Relaxed structures from a DFT study of HCl adsorbed on α-quartz SiO2(10-10) with 7.6 vicinal silanols per nm²

They can include metastable forms and reference structures, such as a clean host or a free molecule. Learned potentials proposed many of the starting structures, and made any amorphous part.

A slab (ClH21O70Si30), relaxed in r2SCAN+rVV10 with the first 50 atoms held:
122
Lattice="11.1211 0 0 0.9374 11.7659 0 0 0 26" pbc="T T F"
O 2.27 1.44 5
O 9.13 3.794 5
O 4.869 6.147 5
O 11.729 8.5 5
O 7.468 10.853 5
H 1.326 1.627 5.058
H 8.186 3.98 5.058
H 3.925 6.333 5.058
H 10.785 8.686 5.058
H 6.524 11.04 5.058
H 9.507 0.821 5.15
H 5.245 3.174 5.15
H 0.985 5.527 5.15
H 7.845 7.88 5.15
H 3.584 10.234 5.15
O 10.154 1.363 5.607
O 5.894 3.716 5.607
O 1.633 6.069 5.607
O 8.493 8.422 5.607
O 4.232 10.776 5.607
Si 2.844 0.477 6.166
Si 9.704 2.83 6.166
Si 5.443 5.183 6.166
Si 1.182 7.536 6.166
Si 8.042 9.889 6.166
O 4.239 1.069 6.729
O 11.099 3.422 6.729
O 6.838 5.776 6.729
O 2.577 8.129 6.729
O 9.437 10.482 6.729
O 1.736 0.404 7.335
O 8.596 2.757 7.335
O 4.335 5.111 7.335
O 11.195 7.464 7.335
O 6.935 9.817 7.335
O 6.589 1.14 7.897
O 2.328 3.493 7.897
O 9.188 5.846 7.897
O 4.928 8.199 7.897
O 11.788 10.553 7.897
Si 5.005 1.33 8.123
Si 0.744 3.684 8.123
Si 7.604 6.037 8.123
Si 3.343 8.39 8.123
Si 10.203 10.743 8.123
Si 8.002 1.723 8.425
Si 3.741 4.076 8.425
Si 10.601 6.429 8.425
Si 6.34 8.782 8.425
Si 2.079 11.135 8.425
O 9.007 0.483 8.652
O 4.744 2.836 8.65
O 0.482 5.188 8.653
O 7.342 7.542 8.653
O 3.083 9.896 8.65
O 4.453 0.286 9.23
O 11.319 2.63 9.212
O 7.051 4.989 9.223
O 2.797 7.346 9.224
O 9.614 9.688 9.194
O 0.956 0.154 9.82
O 7.803 2.504 9.818
O 3.556 4.871 9.816
O 10.387 7.213 9.814
O 6.128 9.565 9.819
Si 0.671 1.64 10.389
Si 7.466 3.973 10.403
Si 3.205 6.335 10.411
Si 10.018 8.68 10.383
Si 5.821 11.038 10.411
O 2.032 2.216 11.059
O 8.795 4.535 11.137
O 11.327 9.28 11.112
O 7.166 11.601 11.112
O 4.508 6.91 11.186
O 6.213 3.842 11.411
O 1.925 6.203 11.385
O 8.76 8.543 11.383
O 10.591 1.567 11.454
O 4.592 10.924 11.457
O 8.611 -0.001 12.22
O 2.59 9.315 12.222
O 4.305 2.289 12.428
O 11.141 4.643 12.399
O 6.848 7.04 12.446
Si 7.03 0.2 12.462
Si 2.72 2.561 12.481
Si 9.551 4.886 12.52
Si 1.019 9.594 12.463
Si 10.046 0.619 12.647
Si 5.258 7.257 12.577
Si 4.001 9.999 12.647
Si 5.765 2.952 12.692
Si 1.473 5.318 12.664
Si 8.327 7.67 12.681
O 6.803 1.734 12.895
O 2.521 4.108 12.866
O 9.349 6.44 12.879
O 11.992 11.147 12.872
O 5.021 8.802 12.985
O 2.069 1.608 13.647
O 8.997 3.932 13.726
O 11.618 8.636 13.68
O 7.479 10.978 13.661
O 4.724 6.271 13.765
H 2.498 0.028 13.876
H 1.156 1.763 13.936
O 10.097 1.461 14.025
H 9.668 2.342 14.027
O 5.922 3.846 14.027
H 8.066 4.003 13.994
H 5.472 4.716 14.046
O 1.623 6.204 14.006
H 3.79 6.314 14.027
H 1.199 7.087 14.007
O 8.532 8.566 14.007
H 10.69 8.697 13.96
H 8.126 9.461 13.992
O 3.832 10.895 13.992
H 7.033 11.358 14.444
H 4.873 11.302 15.179
Cl 4.803 0.08 16.034

A slab (ClH21O70Si30), relaxed in r2SCAN+rVV10 with the first 50 atoms held:
122
Lattice="11.1211 0 0 0.9374 11.7659 0 0 0 26" pbc="T T F"
O 2.27 1.44 5
O 9.13 3.794 5
O 4.869 6.147 5
O 11.729 8.5 5
O 7.468 10.853 5
H 1.326 1.627 5.058
H 8.186 3.98 5.058
H 3.925 6.333 5.058
H 10.785 8.686 5.058
H 6.524 11.04 5.058
H 9.507 0.821 5.15
H 5.245 3.174 5.15
H 0.985 5.527 5.15
H 7.845 7.88 5.15
H 3.584 10.234 5.15
O 10.154 1.363 5.607
O 5.894 3.716 5.607
O 1.633 6.069 5.607
O 8.493 8.422 5.607
O 4.232 10.776 5.607
Si 2.844 0.477 6.166
Si 9.704 2.83 6.166
Si 5.443 5.183 6.166
Si 1.182 7.536 6.166
Si 8.042 9.889 6.166
O 4.239 1.069 6.729
O 11.099 3.422 6.729
O 6.838 5.776 6.729
O 2.577 8.129 6.729
O 9.437 10.482 6.729
O 1.736 0.404 7.335
O 8.596 2.757 7.335
O 4.335 5.111 7.335
O 11.195 7.464 7.335
O 6.935 9.817 7.335
O 6.589 1.14 7.897
O 2.328 3.493 7.897
O 9.188 5.846 7.897
O 4.928 8.199 7.897
O 11.788 10.553 7.897
Si 5.005 1.33 8.123
Si 0.744 3.684 8.123
Si 7.604 6.037 8.123
Si 3.343 8.39 8.123
Si 10.203 10.743 8.123
Si 8.002 1.723 8.425
Si 3.741 4.076 8.425
Si 10.601 6.429 8.425
Si 6.34 8.782 8.425
Si 2.079 11.135 8.425
O 4.744 2.836 8.65
O 9.007 0.483 8.652
O 0.482 5.189 8.653
O 7.342 7.542 8.653
O 3.083 9.896 8.65
O 4.454 0.286 9.231
O 11.32 2.631 9.214
O 7.052 4.989 9.223
O 2.797 7.345 9.224
O 9.616 9.688 9.196
O 0.956 0.154 9.82
O 7.803 2.503 9.818
O 3.556 4.87 9.817
O 10.387 7.212 9.815
O 6.129 9.566 9.819
Si 0.667 1.639 10.391
Si 7.468 3.972 10.403
Si 3.205 6.334 10.41
Si 10.019 8.679 10.384
Si 5.82 11.038 10.412
O 2.025 2.213 11.067
O 8.799 4.533 11.134
O 11.328 9.278 11.115
O 7.164 11.602 11.116
O 4.511 6.908 11.182
O 6.218 3.84 11.414
O 1.928 6.2 11.388
O 8.76 8.541 11.383
O 10.582 1.562 11.452
O 4.591 10.923 11.457
O 2.591 9.314 12.228
O 9.544 11.763 12.233
O 4.306 2.289 12.425
O 11.143 4.639 12.399
O 6.851 7.033 12.443
Si 7.024 0.197 12.471
Si 2.72 2.557 12.486
Si 9.553 4.883 12.518
Si 1.02 9.593 12.467
Si 5.26 7.253 12.573
Si 4.005 9.996 12.647
Si 10.043 0.618 12.651
Si 5.765 2.951 12.694
Si 1.474 5.315 12.666
Si 8.328 7.665 12.68
O 6.797 1.73 12.906
O 2.521 4.104 12.872
O 9.352 6.437 12.878
O 11.991 11.146 12.873
O 5.025 8.798 12.98
O 2.084 1.602 13.656
O 8.998 3.928 13.723
O 11.617 8.635 13.684
O 7.47 10.965 13.658
O 4.724 6.268 13.761
H 2.536 0.028 13.896
H 1.167 1.745 13.944
O 10.102 1.461 14.027
H 9.674 2.341 14.031
O 5.919 3.846 14.029
H 8.069 4.002 13.995
H 5.471 4.717 14.046
O 1.621 6.201 14.008
H 3.791 6.314 14.025
H 1.196 7.084 14.009
O 8.531 8.559 14.008
H 10.688 8.695 13.963
H 8.125 9.453 13.99
O 3.846 10.884 13.999
H 7.027 11.311 14.458
H 4.873 11.126 15.236
Cl 5.762 11.519 16.151

A slab (ClH21O70Si30), relaxed in r2SCAN+rVV10 with the first 50 atoms held:
122
Lattice="11.1211 0 0 0.9374 11.7659 0 0 0 26" pbc="T T F"
O 2.27 1.44 5
O 9.13 3.794 5
O 4.869 6.147 5
O 11.729 8.5 5
O 7.468 10.853 5
H 1.326 1.627 5.058
H 8.186 3.98 5.058
H 3.925 6.333 5.058
H 10.785 8.686 5.058
H 6.524 11.04 5.058
H 9.507 0.821 5.15
H 5.245 3.174 5.15
H 0.985 5.527 5.15
H 7.845 7.88 5.15
H 3.584 10.234 5.15
O 10.154 1.363 5.607
O 5.894 3.716 5.607
O 1.633 6.069 5.607
O 8.493 8.422 5.607
O 4.232 10.776 5.607
Si 2.844 0.477 6.166
Si 9.704 2.83 6.166
Si 5.443 5.183 6.166
Si 1.182 7.536 6.166
Si 8.042 9.889 6.166
O 4.239 1.069 6.729
O 11.099 3.422 6.729
O 6.838 5.776 6.729
O 2.577 8.129 6.729
O 9.437 10.482 6.729
O 1.736 0.404 7.335
O 8.596 2.757 7.335
O 4.335 5.111 7.335
O 11.195 7.464 7.335
O 6.935 9.817 7.335
O 6.589 1.14 7.897
O 2.328 3.493 7.897
O 9.188 5.846 7.897
O 4.928 8.199 7.897
O 11.788 10.553 7.897
Si 5.005 1.33 8.123
Si 0.744 3.684 8.123
Si 7.604 6.037 8.123
Si 3.343 8.39 8.123
Si 10.203 10.743 8.123
Si 8.002 1.723 8.425
Si 3.741 4.076 8.425
Si 10.601 6.429 8.425
Si 6.34 8.782 8.425
Si 2.079 11.135 8.425
O 4.745 2.836 8.65
O 9.005 0.483 8.654
O 0.483 5.189 8.653
O 7.343 7.541 8.652
O 3.082 9.895 8.651
O 4.462 0.287 9.234
O 11.3 2.631 9.206
O 7.057 4.991 9.224
O 2.791 7.34 9.216
O 9.634 9.691 9.208
O 0.945 0.153 9.817
O 7.802 2.51 9.82
O 3.547 4.861 9.818
O 10.392 7.211 9.817
O 6.133 9.566 9.818
Si 0.628 1.632 10.387
Si 7.494 3.985 10.402
Si 3.215 6.333 10.399
Si 10.052 8.683 10.393
Si 5.827 11.037 10.416
O 1.971 2.22 11.072
O 8.829 4.547 11.126
O 4.542 6.896 11.135
O 11.377 9.263 11.114
O 7.182 11.592 11.112
O 10.528 1.532 11.431
O 6.25 3.889 11.433
O 1.956 6.215 11.402
O 8.8 8.559 11.404
O 4.608 10.931 11.466
O 4.303 2.275 12.315
O 2.639 9.322 12.262
O 9.528 11.723 12.312
O 11.172 4.652 12.393
O 6.884 6.988 12.384
Si 7.007 0.193 12.484
Si 2.718 2.542 12.465
Si 9.585 4.903 12.509
Si 5.296 7.237 12.522
Si 1.066 9.59 12.47
Si 5.742 2.941 12.637
Si 10.04 0.599 12.663
Si 1.51 5.313 12.67
Si 8.332 7.665 12.674
Si 4.063 10.003 12.685
O 6.796 1.746 12.871
O 2.551 4.095 12.86
O 9.375 6.452 12.889
O 5.086 8.777 12.927
O 12.002 11.14 12.87
O 2.143 1.592 13.659
O 9.037 3.936 13.711
O 4.751 6.246 13.711
O 11.66 8.626 13.684
O 7.391 11.02 13.699
O 10.133 1.46 14.026
H 1.224 1.692 13.953
H 9.716 2.345 14.023
O 5.788 3.789 14.027
H 8.118 4.023 14
H 5.377 4.686 14.014
O 1.661 6.189 14.019
H 3.824 6.329 13.989
H 1.242 7.075 14.019
O 8.448 8.55 14.017
H 10.742 8.708 13.981
H 8.017 9.429 14.021
H 3.67 11.746 14.03
O 4.003 10.83 14.057
H 6.791 11.43 14.34
H 5.379 2.497 15.317
Cl 5.054 1.383 15.913

A slab (ClH21O70Si30), relaxed in r2SCAN+rVV10 with the first 50 atoms held:
122
Lattice="11.1211 0 0 0.9374 11.7659 0 0 0 26" pbc="T T F"
O 2.27 1.44 5
O 9.13 3.794 5
O 4.869 6.147 5
O 11.729 8.5 5
O 7.468 10.853 5
H 1.326 1.627 5.058
H 8.186 3.98 5.058
H 3.925 6.333 5.058
H 10.785 8.686 5.058
H 6.524 11.04 5.058
H 9.507 0.821 5.15
H 5.245 3.174 5.15
H 0.985 5.527 5.15
H 7.845 7.88 5.15
H 3.584 10.234 5.15
O 10.154 1.363 5.607
O 5.894 3.716 5.607
O 1.633 6.069 5.607
O 8.493 8.422 5.607
O 4.232 10.776 5.607
Si 2.844 0.477 6.166
Si 9.704 2.83 6.166
Si 5.443 5.183 6.166
Si 1.182 7.536 6.166
Si 8.042 9.889 6.166
O 4.239 1.069 6.729
O 11.099 3.422 6.729
O 6.838 5.776 6.729
O 2.577 8.129 6.729
O 9.437 10.482 6.729
O 1.736 0.404 7.335
O 8.596 2.757 7.335
O 4.335 5.111 7.335
O 11.195 7.464 7.335
O 6.935 9.817 7.335
O 6.589 1.14 7.897
O 2.328 3.493 7.897
O 9.188 5.846 7.897
O 4.928 8.199 7.897
O 11.788 10.553 7.897
Si 5.005 1.33 8.123
Si 0.744 3.684 8.123
Si 7.604 6.037 8.123
Si 3.343 8.39 8.123
Si 10.203 10.743 8.123
Si 8.002 1.723 8.425
Si 3.741 4.076 8.425
Si 10.601 6.429 8.425
Si 6.34 8.782 8.425
Si 2.079 11.135 8.425
O 9.004 0.482 8.654
O 4.743 2.835 8.652
O 0.483 5.189 8.651
O 7.344 7.542 8.654
O 3.084 9.896 8.65
O 4.459 0.284 9.224
O 11.312 2.634 9.216
O 7.033 4.985 9.207
O 2.8 7.347 9.234
O 9.639 9.689 9.206
O 0.948 0.155 9.817
O 7.793 2.505 9.816
O 3.534 4.859 9.818
O 10.404 7.213 9.818
O 6.14 9.569 9.82
Si 0.614 1.627 10.399
Si 7.451 3.977 10.393
Si 3.228 6.331 10.416
Si 10.089 8.691 10.387
Si 5.832 11.044 10.403
O 1.939 2.19 11.137
O 8.776 4.559 11.112
O 4.584 6.886 11.111
O 11.432 9.28 11.071
O 7.167 11.605 11.127
O 10.475 1.506 11.399
O 6.2 3.853 11.404
O 8.868 8.592 11.432
O 4.588 10.949 11.432
O 2.011 6.225 11.468
O 11.16 4.615 12.254
O 6.931 7.017 12.309
O 2.642 9.335 12.317
O 4.282 2.283 12.382
O 9.509 11.713 12.399
Si 6.984 0.196 12.512
Si 2.695 2.53 12.523
Si 9.588 4.884 12.466
Si 5.347 7.254 12.483
Si 1.056 9.602 12.465
Si 4.082 10.001 12.637
Si 10.031 0.606 12.67
Si 5.731 2.959 12.674
Si 1.461 5.296 12.684
Si 8.379 7.658 12.662
O 6.773 1.745 12.891
O 2.484 4.07 12.93
O 9.404 6.433 12.87
O 5.136 8.807 12.87
O 0.888 11.155 12.86
O 2.151 1.538 13.711
O 9.062 3.918 13.681
O 4.794 6.316 13.699
O 11.6 8.652 13.658
O 7.372 10.995 13.714
O 10.188 1.484 14.018
H 1.224 1.62 13.99
H 9.768 2.37 14.018
O 5.846 3.843 14.017
H 8.145 4.002 13.981
H 5.416 4.723 14.02
H 1.061 7.038 14.028
O 8.47 8.519 14.026
H 10.682 8.755 13.954
H 8.051 9.403 14.024
O 4.13 10.849 14.027
H 6.452 11.081 14
H 3.719 11.746 14.014
O 1.392 6.121 14.057
H 4.202 6.73 14.345
H 3.72 9.555 15.316
Cl 3.395 8.441 15.912
